Relaxed structures: bilayer ThTe2I2

The layers stand free in vacuum.

The bilayer (8 I, 8 Te and 4 Th atoms), relaxed in r2SCAN+rVV10:
20
Lattice="7.7038 0 0 -3.8519 7.1766 0 0 0 27" pbc="T T F"
Te 7.691 0 7.383
I 5.118 2.983 7.977
I 1.266 4.193 7.977
Te 2.177 0 9.02
Th -0.132 2.049 9.853
Th 3.72 5.128 9.853
Te 5.267 0 10.73
I 2.317 3.001 11.716
I -1.535 4.175 11.716
Te 7.484 0 12.342
Te 2.68 0 14.658
I 0.143 3.001 15.284
I 3.995 4.175 15.284
Te 4.897 0 16.27
Th 2.592 2.049 17.147
Th -1.26 5.128 17.147
Te 0.283 0 17.98
I 5.046 2.983 19.023
I 1.194 4.193 19.023
Te 2.473 0 19.617

One layer alone (4 I, 4 Te and 2 Th atoms), relaxed in r2SCAN+rVV10:
10
Lattice="7.7038 0 0 -3.8519 7.1766 0 0 0 27" pbc="T T F"
Te 2.708 0 14.67
I 0.146 2.996 15.261
I 3.998 4.18 15.261
Te 4.897 0 16.307
Th 2.59 2.052 17.143
Th -1.262 5.125 17.143
Te 0.282 0 17.979
I 5.033 2.996 19.025
I 1.181 4.18 19.025
Te 2.472 0 19.615
